Relaxed structures from a DFT study of a regular Si-O bond near the interface of monoclinic HfO2(001) on amorphous SiO2

They can include metastable forms and reference structures, such as a clean host or a free molecule. Learned potentials proposed many of the starting structures, and made any amorphous part.

A reaction's end (H2Hf50O178Si39), relaxed in r2SCAN:
269
Lattice="11.4649 0 0 0.1224 11.5557 0 0 0 26.6217" pbc="T T T"
O 0.544 4.061 0.029
O 10.504 1.814 0.08
O 2.894 8.627 0.062
O 7.951 8.818 0.089
O 3.463 11.301 0.069
O 1.194 6.712 0.182
O 6.163 4.147 0.282
O 2.79 2.277 0.489
O 9.653 5.278 0.506
O 0.601 9.288 0.489
O 7.466 0.235 0.596
O 5.477 6.998 0.725
Hf 5.692 11.384 0.662
Hf 3.567 6.765 0.915
Hf 10.008 8.998 0.954
Hf 0.791 2.214 1.2
Hf 7.771 4.475 1.222
Hf 9.135 0.769 1.381
Hf 4.736 3.176 1.365
Hf 2.417 10.078 1.529
Hf 0.145 5.566 1.561
O 3.62 4.887 1.724
Hf 6.837 7.974 1.66
O 1.201 0.294 1.753
O 8.321 2.671 1.79
O 5.867 9.714 1.869
O 10.645 7.338 1.983
O 5.484 1.429 2.344
O 7.759 6.149 2.442
O 10.141 10.673 2.377
O 0.923 3.756 2.518
O 3.3 8.333 2.543
O 10.826 1.729 2.72
O 8.627 8.653 2.705
O 6.307 4.004 2.804
O 1.678 6.255 2.811
O 3.866 10.948 2.758
O 3.554 2.84 3.204
O 10.334 5.097 3.207
O 8.151 0.541 3.261
O 1.256 9.718 3.253
O 5.9 7.566 3.476
Hf 0.344 11.541 3.637
Hf 7.157 2.278 3.668
Hf 2.633 4.606 3.677
Hf 9.509 6.955 3.694
Hf 4.848 9.336 3.73
Hf 3.984 1.039 4.004
Hf 10.873 3.339 4.131
Hf 1.785 7.918 4.114
Hf 8.678 10.288 4.081
Hf 6.332 5.673 4.154
O 1.946 0.771 4.385
O 6.664 10.021 4.438
O 8.869 3.011 4.494
O 4.334 5.381 4.452
O 11.24 7.538 4.555
O 5.878 1.301 5.02
O 10.558 10.539 5.032
O 1.321 3.626 5.07
O 8.235 5.917 5.097
O 3.661 8.238 5.141
O 11.161 1.458 5.326
O 4.382 10.713 5.331
O 6.616 3.769 5.367
O 2.08 6.069 5.407
O 8.963 8.378 5.356
O 3.604 2.034 5.87
O 10.51 4.378 5.931
O 1.377 8.967 5.906
O 8.286 11.297 5.907
O 5.97 6.576 6.035
Hf 1.605 1.722 6.263
Hf 8.496 4.03 6.332
Hf 10.864 8.612 6.33
Hf 6.287 10.956 6.281
Hf 3.944 6.344 6.364
Hf 9.903 0.413 6.706
Hf 5.325 2.735 6.691
Hf 3.122 9.642 6.731
Hf 0.785 5.048 6.762
Hf 7.715 7.332 6.77
O 2.157 11.437 7.034
O 8.986 2.232 7.148
O 4.366 4.514 7.106
O 6.726 9.114 7.069
O 11.354 6.857 7.236
O 10.887 10.269 7.637
O 6.219 1.037 7.662
O 1.655 3.338 7.67
O 8.594 5.633 7.748
O 4.017 7.944 7.752
O 0.106 1.268 7.939
O 4.793 10.518 7.92
O 7.022 3.605 7.978
O 2.462 5.897 8.049
O 9.37 8.176 8.014
O 8.819 0.074 8.509
O 4.267 2.417 8.489
O 2.019 9.284 8.507
O 11.145 4.685 8.58
O 6.693 7.03 8.66
Hf 7.881 1.859 8.932
Hf 5.701 8.813 8.914
Hf 1.117 11.114 8.878
Hf 3.332 4.187 8.96
Hf 10.253 6.5 9.052
Hf 4.71 0.606 9.288
Hf 0.129 2.869 9.33
Hf 9.415 9.829 9.336
Hf 7.142 5.179 9.396
Hf 2.513 7.545 9.442
O 2.719 0.258 9.673
O 7.42 9.537 9.694
O 5.115 4.926 9.792
O 9.615 2.399 9.878
O 0.57 7.011 9.953
O 1.964 3.208 10.247
O 11.307 10.111 10.197
O 6.555 0.844 10.316
O 8.984 5.379 10.383
O 4.467 7.739 10.366
O 5.153 10.223 10.5
O 0.485 1 10.551
O 7.303 3.299 10.551
O 2.882 5.583 10.675
O 9.744 7.917 10.696
O 4.266 1.752 10.993
O 2.145 8.79 11.12
O 9.017 10.944 11.102
O 11.182 3.885 11.193
Hf 4.796 5.968 11.529
O 6.763 6.133 11.457
Hf 2.351 1.243 11.553
Hf 9.14 3.581 11.586
Hf 7.101 10.442 11.588
Hf 0.153 8.248 11.701
Hf 10.785 11.532 11.828
Hf 6.015 2.137 11.946
Hf 1.407 4.639 11.899
Hf 3.909 9.45 11.908
Hf 8.477 7.013 12.328
O 7.61 8.737 12.322
O 3.08 11.133 12.297
O 5.008 3.97 12.511
O 1.501 6.818 12.583
O 11.036 9.823 12.705
O 9.677 1.654 12.79
O 2.497 3.042 12.763
O 7.306 0.562 12.887
O 4.026 7.6 12.972
O 0.763 0.662 13.134
O 7.603 3.003 13.071
O 9.323 4.921 13.072
O 10.529 7.031 13.122
O 5.523 10.318 13.093
O 4.905 1.37 13.494
Si 3.752 3.735 13.529
O 3.249 5.321 13.511
Si 8.285 1.639 13.649
O 0.448 4.727 13.617
Si 2.72 6.869 13.625
Si 10.573 5.548 13.915
Si 5.242 11.485 14.214
O 8.156 6.944 14.322
O 1.639 9.811 14.253
Si 0.911 11.302 14.458
O 3.922 3.277 15.016
O 10.862 11.064 15.045
O 2.313 7.406 15.086
O 4.015 10.884 15.069
O 8.244 1.606 15.274
O 6.211 0.105 15.401
O 10.415 5.385 15.519
Si 1.615 8.804 15.541
O 8.977 9.173 15.499
O 1.642 0.406 15.684
Si 8.285 7.701 15.72
H 0.725 3.521 15.934
O 11.523 8.652 15.922
Si 10.373 9.815 15.973
Si 6.926 1.283 16.222
Si 2.996 11.075 16.284
O 6.028 2.64 16.421
Si 4.633 3.47 16.445
O 6.814 7.84 16.354
H 0.886 3.06 16.495
O 4.762 5.073 16.647
O 2.444 9.586 16.701
O 9.114 6.974 16.947
Si 10.301 5.884 17.054
O 3.525 0.272 17.546
O 3.566 2.918 17.514
O 0.233 6.559 17.524
O 10.253 10.359 17.472
O 4.622 7.624 17.585
O 7.245 0.714 17.705
Si 6.122 8.257 17.736
Si 4.254 6.059 17.843
O 6.334 9.842 17.869
O 2.68 5.926 18.097
O 10.037 4.734 18.211
Si 3.138 1.623 18.363
O 1.557 1.597 18.67
Si 1.271 6.351 18.741
Si 7.06 11.017 18.714
O 5.076 5.54 19.135
O 6.703 7.611 19.121
Si 10.094 10.556 19.054
O 8.498 10.615 19.373
O 10.755 0.346 19.474
O 1.429 7.707 19.591
O 4.025 1.686 19.694
Si 10.754 4.38 19.658
O 0.693 5.189 19.704
Si 0.425 1.435 19.826
O 11.085 2.825 19.902
O 10.811 9.335 19.851
O 5.979 11.32 19.876
Si 6.189 6.344 19.982
O 7.436 5.388 20.297
O 1.858 10.129 20.433
Si 0.79 8.898 20.453
Si 4.866 0.74 20.69
O 9.847 4.813 20.932
O 1.22 1.002 21.196
O 5.462 6.745 21.387
O 5.9 1.661 21.51
Si 8.374 4.974 21.545
Si 2.227 11.232 21.579
O 3.836 11.525 21.57
O 5.249 4.136 21.952
O 0.593 8.46 22.008
O 7.788 3.564 22.155
Si 6.287 2.961 22.363
Si 5.05 5.65 22.506
O 8.328 6.169 22.667
O 1.73 10.593 23.008
O 3.561 5.784 23.06
Si 0.765 9.307 23.377
O 6.019 5.808 23.794
O 6.087 2.451 23.897
O 10.786 9.777 23.914
Si 7.41 6.579 23.96
O 7.125 8.14 24.232
O 10.145 0.669 24.302
O 1.723 4.66 24.339
O 11.254 2.958 24.391
Si 3.237 5.154 24.527
O 8.292 10.384 24.474
O 3.548 1.41 24.567
O 1.347 8.377 24.566
O 10.72 5.474 24.733
Si 9.823 10.733 24.773
Si 4.825 2.41 24.884
O 4.158 3.87 24.912
Si 0.346 4.334 25.041
Si 11.105 1.583 25.18
O 8.152 5.996 25.285
Si 7.284 9.387 25.273
O 1.14 1.039 25.645
O 3.472 6.213 25.667
O 5.953 10.175 25.696
Si 9.695 6.189 25.753
Si 2.772 1.07 25.955
O 10.15 7.7 25.981
Si 1.394 8.195 26.166
O 5.229 1.81 26.357
O 9.99 10.737 26.393

A reaction's end (H2Hf50O178Si39), relaxed in r2SCAN:
269
Lattice="11.4649 0 0 0.1224 11.5557 0 0 0 26.6217" pbc="T T T"
O 0.531 4.079 0.046
O 10.486 1.836 0.098
O 2.878 8.641 0.086
O 7.933 8.841 0.112
O 3.443 11.317 0.085
O 1.168 6.73 0.198
O 6.141 4.16 0.296
O 2.772 2.293 0.506
O 9.645 5.292 0.533
O 0.584 9.308 0.507
O 7.447 0.253 0.616
O 5.458 7.011 0.747
Hf 5.673 11.404 0.685
Hf 3.548 6.78 0.946
Hf 9.992 9.017 0.974
Hf 0.774 2.232 1.218
Hf 7.75 4.492 1.234
Hf 9.117 0.787 1.397
Hf 4.718 3.191 1.381
Hf 2.402 10.096 1.546
Hf 0.131 5.582 1.58
O 3.606 4.899 1.747
Hf 6.82 7.988 1.676
O 1.185 0.312 1.77
O 8.303 2.688 1.801
O 5.849 9.727 1.885
O 10.628 7.354 1.998
O 5.468 1.445 2.357
O 10.126 10.69 2.394
O 0.91 3.771 2.539
O 7.745 6.164 2.458
O 3.287 8.352 2.563
O 10.809 1.747 2.736
O 8.611 8.668 2.72
O 6.291 4.021 2.818
O 1.673 6.272 2.82
O 3.854 10.966 2.773
O 3.541 2.853 3.228
O 10.328 5.117 3.232
O 8.137 0.559 3.28
O 1.244 9.735 3.269
O 5.884 7.578 3.493
Hf 0.21 0.003 3.651
Hf 7.139 2.295 3.684
Hf 2.616 4.618 3.696
Hf 9.492 6.97 3.708
Hf 4.832 9.35 3.745
Hf 3.971 1.053 4.026
Hf 1.77 7.931 4.127
Hf 8.665 10.302 4.093
Hf 10.856 3.353 4.153
Hf 6.316 5.686 4.171
O 1.934 0.788 4.403
O 8.851 3.039 4.501
O 4.319 5.388 4.474
O 6.651 10.03 4.451
O 11.225 7.557 4.559
O 5.863 1.314 5.03
O 10.546 10.55 5.042
O 1.308 3.634 5.098
O 8.22 5.926 5.114
O 3.647 8.246 5.158
O 11.147 1.468 5.334
O 4.369 10.724 5.345
O 6.597 3.78 5.385
O 2.061 6.076 5.416
O 8.946 8.385 5.37
O 3.593 2.042 5.905
O 1.36 8.968 5.919
O 8.277 11.296 5.925
O 10.496 4.376 5.962
O 5.954 6.587 6.052
Hf 1.589 1.734 6.285
Hf 8.476 4.053 6.348
Hf 10.848 8.615 6.34
Hf 6.276 10.956 6.294
Hf 3.925 6.351 6.379
Hf 9.902 0.414 6.706
Hf 5.316 2.746 6.717
Hf 3.105 9.648 6.743
Hf 0.773 5.057 6.787
Hf 7.699 7.342 6.787
O 2.134 11.44 7.035
O 8.966 2.233 7.127
O 4.366 4.53 7.143
O 6.71 9.118 7.095
O 11.312 6.85 7.229
O 10.878 10.272 7.64
O 6.207 1.043 7.654
O 1.652 3.346 7.711
O 8.575 5.649 7.77
O 4.003 7.948 7.769
O 0.097 1.286 7.947
O 4.777 10.514 7.929
O 7.014 3.623 7.997
O 2.443 5.912 8.045
O 9.349 8.19 8.029
O 8.824 0.079 8.517
O 4.279 2.428 8.545
O 2.005 9.292 8.506
O 11.154 4.703 8.624
O 6.665 7.029 8.684
Hf 7.909 1.871 8.904
Hf 5.663 8.801 8.943
Hf 1.084 11.106 8.873
Hf 3.323 4.206 8.983
Hf 10.23 6.51 9.066
Hf 4.7 0.59 9.282
Hf 0.158 2.888 9.372
Hf 7.098 5.205 9.443
Hf 9.377 9.829 9.35
Hf 2.497 7.547 9.458
O 2.702 0.244 9.663
O 7.389 9.534 9.717
O 9.633 2.435 9.869
O 5.095 4.885 9.874
O 0.526 7.102 9.914
O 6.588 0.832 10.248
O 11.257 10.119 10.202
O 2.021 3.169 10.305
O 8.969 5.376 10.405
O 4.433 7.726 10.402
O 0.454 0.983 10.54
O 7.331 3.285 10.541
O 5.132 10.225 10.51
O 2.834 5.596 10.645
O 9.682 7.918 10.724
O 4.314 1.599 11.076
O 2.11 8.842 11.105
O 8.963 10.952 11.132
O 11.246 3.857 11.262
Hf 2.307 1.194 11.527
O 6.724 6.107 11.513
Hf 9.212 3.623 11.597
Hf 7.054 10.453 11.596
Hf 4.716 5.906 11.659
Hf 0.114 8.255 11.7
Hf 6.126 2.183 11.792
Hf 10.744 11.532 11.829
Hf 3.854 9.455 11.902
Hf 1.551 4.582 12.035
Hf 8.428 7.032 12.365
O 7.514 8.748 12.36
O 3.026 11.133 12.358
O 4.983 3.825 12.484
O 1.452 6.875 12.556
O 10.991 9.832 12.71
O 9.631 1.653 12.796
O 7.204 0.66 12.877
O 2.522 2.868 12.851
O 3.988 7.706 13.016
O 0.698 0.658 13.134
O 7.592 3.067 13.059
O 9.341 4.933 13.104
O 10.494 7.062 13.149
O 5.461 10.486 13.084
O 3.254 5.38 13.276
Si 3.98 3.067 13.546
O 4.76 1.565 13.619
Si 8.241 1.698 13.649
Si 2.691 6.875 13.589
O 0.469 4.776 13.66
Si 10.584 5.586 13.941
H 5.963 5.493 14.048
Si 5.027 0.015 14.245
H 5.659 6.116 14.321
O 1.587 9.818 14.26
O 8.151 6.982 14.363
Si 0.84 11.296 14.456
O 10.793 11.062 15.048
O 3.876 3.507 15.053
O 2.258 7.391 15.067
O 3.938 10.966 15.09
O 8.197 1.663 15.273
O 6.137 0.222 15.39
O 10.413 5.411 15.547
Si 1.57 8.789 15.529
O 8.919 9.201 15.589
O 1.551 0.415 15.696
Si 8.252 7.714 15.775
O 11.477 8.654 15.924
Si 10.339 9.825 16.006
Si 6.884 1.367 16.233
Si 2.902 11.093 16.308
O 5.985 2.718 16.424
O 6.774 7.834 16.404
Si 4.592 3.562 16.486
O 2.4 9.582 16.69
O 4.777 5.135 16.784
O 9.075 6.97 16.99
Si 10.279 5.899 17.081
O 3.514 2.945 17.508
O 10.281 10.39 17.504
O 3.427 0.292 17.569
O 0.192 6.598 17.567
O 4.579 7.695 17.646
O 7.203 0.771 17.702
Si 6.089 8.306 17.774
Si 4.215 6.134 17.933
O 6.317 9.895 17.854
O 2.638 5.973 18.134
O 10.027 4.74 18.233
Si 3.078 1.663 18.371
O 1.502 1.662 18.698
Si 7.032 11.068 18.71
Si 1.231 6.393 18.78
Si 10.074 10.598 19.078
O 6.664 7.696 19.179
O 4.998 5.656 19.262
O 8.471 10.666 19.36
O 10.722 0.39 19.513
O 1.391 7.752 19.621
O 3.986 1.719 19.69
Si 10.726 4.414 19.695
O 0.663 5.227 19.744
Si 0.39 1.48 19.867
O 10.77 9.379 19.897
O 5.95 11.366 19.873
O 11.047 2.864 19.969
Si 6.16 6.436 20.059
O 7.405 5.463 20.332
Si 0.755 8.941 20.486
O 1.824 10.17 20.455
Si 4.833 0.783 20.688
O 9.812 4.869 20.954
O 1.197 1.04 21.227
O 5.861 1.717 21.5
O 5.48 6.829 21.489
O 3.691 0.007 21.576
Si 8.341 5.019 21.572
Si 2.204 11.268 21.602
O 5.228 4.195 21.974
O 0.572 8.493 22.038
O 7.757 3.598 22.159
Si 6.254 3.003 22.37
Si 5.036 5.698 22.562
O 8.3 6.191 22.716
O 1.716 10.624 23.033
O 3.541 5.827 23.096
Si 0.752 9.338 23.405
O 6.054 2.474 23.898
O 5.996 5.814 23.861
O 10.773 9.804 23.944
Si 7.383 6.595 24.01
O 10.12 0.693 24.323
O 7.098 8.157 24.266
O 11.236 2.977 24.408
O 1.696 4.687 24.351
O 8.274 10.401 24.493
O 3.524 1.425 24.58
Si 3.21 5.175 24.552
O 1.337 8.403 24.588
O 10.692 5.49 24.754
Si 9.802 10.756 24.796
Si 4.8 2.427 24.895
O 4.127 3.885 24.925
Si 0.324 4.354 25.059
Si 11.085 1.603 25.199
O 8.128 6.016 25.336
Si 7.264 9.41 25.298
O 1.119 1.056 25.662
O 3.446 6.221 25.703
O 5.933 10.198 25.715
Si 9.679 6.208 25.783
Si 2.753 1.086 25.971
O 10.131 7.72 26
Si 1.378 8.213 26.187
O 5.209 1.827 26.366
O 9.97 10.761 26.415

A reaction's end (H2Hf50O178Si39), relaxed in r2SCAN:
269
Lattice="11.4649 0 0 0.1224 11.5557 0 0 0 26.6217" pbc="T T T"
O 0.529 4.079 0.047
O 10.488 1.834 0.099
O 2.876 8.642 0.085
O 7.933 8.838 0.111
O 3.444 11.318 0.084
O 1.167 6.731 0.197
O 6.144 4.162 0.297
O 2.773 2.293 0.507
O 9.643 5.295 0.531
O 0.583 9.309 0.506
O 7.446 0.251 0.619
Hf 5.672 11.403 0.687
O 5.454 7.012 0.752
Hf 3.543 6.78 0.947
Hf 9.991 9.016 0.974
Hf 0.775 2.232 1.218
Hf 7.753 4.492 1.236
Hf 9.118 0.787 1.398
Hf 4.721 3.192 1.383
Hf 2.402 10.097 1.545
Hf 0.131 5.583 1.58
O 3.605 4.898 1.746
Hf 6.82 7.987 1.677
O 1.186 0.312 1.77
O 8.304 2.688 1.802
O 5.852 9.727 1.887
O 10.629 7.354 1.998
O 5.47 1.446 2.36
O 10.127 10.69 2.395
O 0.91 3.772 2.539
O 7.746 6.164 2.46
O 3.288 8.354 2.562
O 10.81 1.747 2.737
O 8.612 8.669 2.721
O 6.292 4.021 2.819
O 1.675 6.274 2.817
O 3.856 10.968 2.77
O 3.542 2.854 3.228
O 10.328 5.117 3.232
O 8.139 0.559 3.282
O 1.245 9.736 3.269
O 5.886 7.58 3.496
Hf 0.21 0.003 3.651
Hf 7.141 2.295 3.685
Hf 2.617 4.619 3.696
Hf 9.493 6.971 3.709
Hf 4.834 9.351 3.745
Hf 3.972 1.054 4.026
Hf 1.771 7.933 4.127
Hf 8.666 10.302 4.095
Hf 10.857 3.354 4.153
Hf 6.317 5.687 4.172
O 1.935 0.788 4.403
O 8.852 3.04 4.501
O 4.319 5.391 4.472
O 6.652 10.032 4.453
O 11.226 7.557 4.561
O 5.864 1.314 5.032
O 10.547 10.55 5.043
O 1.309 3.636 5.098
O 8.221 5.928 5.115
O 3.647 8.247 5.156
O 11.148 1.468 5.335
O 4.37 10.725 5.345
O 6.598 3.781 5.385
O 2.061 6.078 5.414
O 8.947 8.386 5.372
O 3.594 2.043 5.904
O 1.362 8.97 5.919
O 8.278 11.297 5.927
O 10.497 4.379 5.962
O 5.956 6.587 6.055
Hf 1.59 1.735 6.284
Hf 8.478 4.054 6.348
Hf 10.85 8.617 6.341
Hf 6.278 10.958 6.295
Hf 3.926 6.354 6.378
Hf 9.904 0.415 6.708
Hf 5.317 2.746 6.715
Hf 3.106 9.65 6.742
Hf 0.773 5.061 6.786
Hf 7.701 7.343 6.788
O 2.136 11.443 7.037
O 8.967 2.234 7.128
O 4.364 4.529 7.137
O 6.712 9.119 7.096
O 11.315 6.853 7.232
O 10.88 10.274 7.642
O 6.21 1.045 7.656
O 1.653 3.349 7.71
O 8.576 5.649 7.77
O 4.004 7.952 7.766
O 0.099 1.288 7.949
O 4.78 10.517 7.931
O 7.015 3.624 7.996
O 2.445 5.915 8.042
O 9.35 8.191 8.031
O 8.827 0.08 8.52
O 4.278 2.428 8.542
O 2.006 9.296 8.507
O 11.155 4.705 8.625
O 6.667 7.031 8.686
Hf 7.911 1.871 8.904
Hf 5.666 8.804 8.942
Hf 1.087 11.111 8.876
Hf 3.321 4.205 8.977
Hf 10.23 6.513 9.07
Hf 4.704 0.594 9.285
Hf 0.161 2.891 9.373
Hf 7.1 5.202 9.438
Hf 9.381 9.829 9.355
Hf 2.495 7.552 9.454
O 2.706 0.248 9.666
O 7.392 9.535 9.72
O 9.636 2.438 9.868
O 5.093 4.887 9.862
O 0.529 7.1 9.919
O 11.262 10.122 10.203
O 6.591 0.834 10.252
O 2.024 3.17 10.304
O 8.964 5.379 10.406
O 4.431 7.728 10.393
O 0.459 0.987 10.544
O 7.332 3.289 10.538
O 5.135 10.226 10.512
O 2.828 5.596 10.64
O 9.688 7.918 10.725
O 4.318 1.611 11.074
O 2.112 8.839 11.108
O 8.969 10.951 11.136
O 11.253 3.862 11.264
Hf 2.313 1.202 11.53
O 6.713 6.108 11.524
Hf 9.214 3.621 11.595
Hf 4.707 5.912 11.635
Hf 7.06 10.455 11.6
Hf 0.116 8.25 11.708
Hf 6.131 2.188 11.797
Hf 10.752 11.531 11.832
Hf 3.856 9.46 11.903
Hf 1.554 4.585 12.036
Hf 8.413 7.024 12.372
O 7.524 8.752 12.366
O 3.03 11.138 12.356
O 5.005 3.844 12.495
O 1.463 6.875 12.57
O 11.003 9.831 12.712
O 9.641 1.651 12.797
O 2.535 2.881 12.848
O 7.211 0.661 12.879
O 4.007 7.708 13.01
O 0.702 0.657 13.143
O 7.608 3.066 13.053
O 9.353 4.933 13.094
O 5.463 10.495 13.086
O 10.485 7.07 13.165
O 3.285 5.388 13.279
Si 3.993 3.085 13.548
O 4.773 1.579 13.613
Si 8.251 1.698 13.649
Si 2.713 6.881 13.595
O 0.477 4.781 13.666
Si 10.587 5.588 13.939
Si 5.033 0.029 14.245
O 1.599 9.819 14.264
O 8.082 6.931 14.356
Si 0.84 11.291 14.463
O 10.793 11.043 15.049
O 3.872 3.501 15.06
O 2.287 7.397 15.073
O 3.936 10.997 15.088
O 8.207 1.664 15.273
O 6.141 0.234 15.392
O 10.397 5.41 15.539
Si 1.591 8.792 15.534
O 8.939 9.145 15.525
O 1.539 0.409 15.711
Si 8.227 7.685 15.757
O 11.5 8.644 15.928
H 0.748 3.537 15.956
Si 10.336 9.79 15.986
Si 6.892 1.378 16.234
Si 2.907 11.106 16.313
O 6.002 2.736 16.416
O 6.763 7.856 16.4
H 0.769 3.051 16.518
Si 4.607 3.578 16.483
O 2.42 9.589 16.694
O 4.782 5.158 16.76
O 9.047 6.946 16.979
Si 10.26 5.885 17.077
O 3.549 2.965 17.528
O 10.223 10.336 17.487
O 3.432 0.31 17.571
O 0.171 6.587 17.565
O 7.202 0.783 17.705
O 4.574 7.71 17.651
Si 6.086 8.317 17.776
Si 4.211 6.145 17.918
O 6.321 9.904 17.861
O 2.632 5.981 18.114
O 10.007 4.726 18.228
Si 3.093 1.682 18.378
O 1.515 1.693 18.694
Si 7.032 11.08 18.716
Si 1.22 6.376 18.768
Si 10.067 10.585 19.061
O 4.992 5.655 19.246
O 6.662 7.695 19.175
O 10.745 0.374 19.446
O 8.47 10.685 19.373
O 1.369 7.728 19.624
O 3.986 1.727 19.706
Si 10.716 4.397 19.683
O 0.662 5.195 19.721
Si 0.389 1.473 19.844
O 10.763 9.376 19.893
O 5.947 11.373 19.876
O 11.024 2.844 19.961
Si 6.153 6.432 20.048
O 7.397 5.457 20.324
Si 0.744 8.926 20.483
O 1.822 10.148 20.45
Si 4.828 0.781 20.698
O 9.809 4.865 20.945
O 1.185 1.021 21.206
O 5.854 1.706 21.521
O 5.472 6.822 21.478
Si 8.338 5.016 21.563
Si 2.196 11.254 21.591
O 3.804 11.553 21.572
O 5.226 4.19 21.974
O 0.558 8.486 22.037
O 7.756 3.596 22.153
Si 6.254 3.002 22.375
Si 5.034 5.695 22.557
O 8.298 6.191 22.705
O 1.706 10.618 23.025
O 3.54 5.824 23.096
Si 0.743 9.333 23.402
O 6.062 2.484 23.908
O 5.996 5.817 23.854
O 10.767 9.801 23.945
Si 7.385 6.596 24.001
O 10.121 0.692 24.323
O 7.1 8.159 24.262
O 11.235 2.977 24.409
O 1.698 4.685 24.354
O 8.27 10.404 24.495
O 3.529 1.427 24.582
Si 3.211 5.176 24.554
O 1.333 8.402 24.586
O 10.695 5.491 24.753
Si 9.799 10.757 24.797
Si 4.804 2.431 24.901
O 4.129 3.887 24.933
Si 0.325 4.353 25.059
Si 11.086 1.603 25.199
O 8.131 6.017 25.326
Si 7.263 9.409 25.298
O 1.121 1.057 25.66
O 3.446 6.226 25.702
O 5.931 10.196 25.719
Si 9.679 6.209 25.779
Si 2.754 1.088 25.97
O 10.132 7.72 26
Si 1.376 8.214 26.186
O 5.212 1.828 26.37
O 9.969 10.761 26.416
